Relaxed structures from a DFT study of Ti(N(CH3)2)2NCl adsorbed on N/Ti-terminated TiN(100)

They can include metastable forms and reference structures, such as a clean host or a free molecule. Learned potentials proposed many of the starting structures, and made any amorphous part.

A slab (C4ClH12N51Ti49), relaxed in rev-vdW-DF2 with the first 48 atoms held:
117
Lattice="10.7848 0 0 -4.148 9.9552 0 0 0 25" pbc="T T F"
N 0.01 0 6
Ti 2.084 0.415 6
N 4.158 0.83 6
Ti 6.232 1.244 6
N 8.306 1.659 6
Ti -0.405 2.074 6
N 1.669 2.489 6
Ti 3.743 2.904 6
N 5.817 3.318 6
Ti 7.891 3.733 6
N -0.82 4.148 6
Ti 1.254 4.563 6
N 3.328 4.978 6
Ti 5.402 5.392 6
N 7.476 5.807 6
Ti -1.234 6.222 6
N 0.84 6.637 6
Ti 2.914 7.052 6
N 4.988 7.466 6
Ti 7.062 7.881 6
N -1.649 8.296 6
Ti 0.425 8.711 6
N 2.499 9.126 6
Ti 4.573 9.54 6
Ti 0.01 0 8.115
N 2.084 0.415 8.115
Ti 4.158 0.83 8.115
N 6.232 1.244 8.115
Ti 8.306 1.659 8.115
N -0.405 2.074 8.115
Ti 1.669 2.489 8.115
N 3.743 2.904 8.115
Ti 5.817 3.318 8.115
N 7.891 3.733 8.115
Ti -0.82 4.148 8.115
N 1.254 4.563 8.115
Ti 3.328 4.978 8.115
N 5.402 5.392 8.115
Ti 7.476 5.807 8.115
N -1.234 6.222 8.115
Ti 0.84 6.637 8.115
N 2.914 7.052 8.115
Ti 4.988 7.466 8.115
N 7.062 7.881 8.115
Ti -1.649 8.296 8.115
N 0.425 8.711 8.115
Ti 2.499 9.126 8.115
N 4.573 9.54 8.115
N 0.008 0.006 10.242
Ti 2.08 0.446 10.228
N 4.154 0.83 10.24
Ti 6.219 1.243 10.212
N 8.307 1.659 10.238
Ti -0.386 2.116 10.224
Ti 3.703 2.92 10.227
N 5.817 3.317 10.24
Ti 7.925 3.741 10.205
Ti 5.377 5.387 10.223
N 7.48 5.808 10.235
Ti -1.194 6.187 10.223
Ti 2.889 7.029 10.229
N 4.984 7.466 10.237
Ti 7.07 7.877 10.209
N -1.649 8.293 10.243
Ti 0.427 8.684 10.23
N 2.497 9.123 10.24
Ti 4.571 9.537 10.216
N 1.666 2.494 10.251
N -0.812 4.149 10.268
Ti 1.246 4.561 10.33
N 3.318 4.977 10.258
N 0.84 6.632 10.252
Ti 4.172 0.82 12.231
Ti 8.292 1.642 12.222
Ti 5.822 3.302 12.221
Ti 7.456 5.817 12.218
Ti 4.997 7.483 12.226
Ti -1.669 8.31 12.231
Ti 2.508 9.138 12.233
Ti 6.632 9.936 12.233
N -0.427 2.044 12.316
N 3.758 2.895 12.333
N 7.861 3.724 12.349
Ti 3.432 5.002 12.343
N -1.261 6.241 12.311
N 2.927 7.069 12.337
N 2.081 0.396 12.369
N 6.23 1.245 12.38
Ti 1.684 2.418 12.386
N 5.434 5.398 12.35
Ti 0.827 6.711 12.387
N 7.062 7.881 12.376
N 0.419 8.728 12.37
N 4.571 9.542 12.38
N 1.263 4.566 12.457
Ti -0.907 4.129 12.607
N -0.605 4.19 14.416
Ti 1.142 4.542 14.425
N 1.656 2.423 14.612
N 0.796 6.693 14.614
H 3.777 2.495 14.811
H -1.292 6.378 14.848
H 2.778 7.452 14.816
H 0.762 0.5 14.886
H 3.058 0.847 14.921
H -0.389 1.901 14.85
Cl 3.577 5.032 14.9
H -0.775 8.117 14.879
H 1.472 8.69 14.927
C 0.6 1.566 15.176
C 2.92 1.923 15.176
C -0.512 7.073 15.174
C 1.765 7.645 15.181
H 0.626 1.586 16.283
H 2.915 1.983 16.282
H -0.483 7.067 16.281
H 1.782 7.586 16.286

A slab (C4ClH12N51Ti49), relaxed in rev-vdW-DF2 with the first 48 atoms held:
117
Lattice="10.7848 0 0 -4.148 9.9552 0 0 0 25" pbc="T T F"
N 0.01 0 6
Ti 2.084 0.415 6
N 4.158 0.83 6
Ti 6.232 1.244 6
N 8.306 1.659 6
Ti -0.405 2.074 6
N 1.669 2.489 6
Ti 3.743 2.904 6
N 5.817 3.318 6
Ti 7.891 3.733 6
N -0.82 4.148 6
Ti 1.254 4.563 6
N 3.328 4.978 6
Ti 5.402 5.392 6
N 7.476 5.807 6
Ti -1.234 6.222 6
N 0.84 6.637 6
Ti 2.914 7.052 6
N 4.988 7.466 6
Ti 7.062 7.881 6
N -1.649 8.296 6
Ti 0.425 8.711 6
N 2.499 9.126 6
Ti 4.573 9.54 6
Ti 0.01 0 8.115
N 2.084 0.415 8.115
Ti 4.158 0.83 8.115
N 6.232 1.244 8.115
Ti 8.306 1.659 8.115
N -0.405 2.074 8.115
Ti 1.669 2.489 8.115
N 3.743 2.904 8.115
Ti 5.817 3.318 8.115
N 7.891 3.733 8.115
Ti -0.82 4.148 8.115
N 1.254 4.563 8.115
Ti 3.328 4.978 8.115
N 5.402 5.392 8.115
Ti 7.476 5.807 8.115
N -1.234 6.222 8.115
Ti 0.84 6.637 8.115
N 2.914 7.052 8.115
Ti 4.988 7.466 8.115
N 7.062 7.881 8.115
Ti -1.649 8.296 8.115
N 0.425 8.711 8.115
Ti 2.499 9.126 8.115
N 4.573 9.54 8.115
N 0.008 0 10.239
Ti 2.082 0.407 10.219
N 4.158 0.836 10.245
Ti 6.232 1.278 10.225
N 8.303 1.655 10.239
Ti -0.418 2.064 10.215
N 1.671 2.488 10.241
Ti 3.769 2.944 10.226
Ti 7.851 3.725 10.219
N -0.819 4.146 10.237
Ti 1.293 4.575 10.207
N 7.468 5.806 10.246
Ti -1.235 6.227 10.214
N 0.847 6.638 10.238
Ti 2.947 7.018 10.225
Ti 7.035 7.882 10.223
N -1.652 8.296 10.235
Ti 0.43 8.705 10.214
N 2.5 9.124 10.247
Ti 4.578 9.521 10.229
N 5.813 3.325 10.254
N 3.331 4.977 10.272
Ti 5.375 5.384 10.285
N 4.988 7.462 10.255
Ti 0.016 0.007 12.239
Ti 4.151 0.815 12.233
Ti 8.315 1.657 12.234
Ti 1.656 2.472 12.226
Ti -0.817 4.137 12.216
Ti 7.542 5.823 12.227
Ti 0.82 6.646 12.226
Ti -1.642 8.308 12.224
Ti 2.489 9.136 12.232
N 3.724 2.875 12.321
N 7.906 3.739 12.334
N 1.218 4.553 12.341
N 2.889 7.072 12.319
N 7.079 7.885 12.338
N 2.084 0.416 12.382
N 6.234 1.231 12.364
N -0.406 2.077 12.379
Ti 5.833 3.283 12.409
N -1.233 6.222 12.383
Ti 4.99 7.509 12.408
N 0.426 8.713 12.379
N 4.571 9.553 12.367
N 5.425 5.399 12.508
Ti 3.245 4.962 12.583
N 3.421 4.998 14.422
N 5.889 3.299 14.562
Ti 5.121 5.336 14.637
N 5.051 7.508 14.565
H 3.94 2.496 14.817
H 2.943 7.508 14.82
H 7.63 2.093 14.86
H 7.922 3.862 14.865
H 7.145 7.762 14.867
H 6.202 9.287 14.865
H 5.287 1.304 15.017
H 3.736 9.123 15.025
C 4.958 2.351 15.2
C 7.207 3.083 15.164
C 3.83 8.028 15.204
C 6.188 8.21 15.167
H 4.934 2.505 16.294
H 7.14 3.086 16.265
H 3.866 7.874 16.298
H 6.127 8.179 16.268
Cl 5.716 5.451 16.879
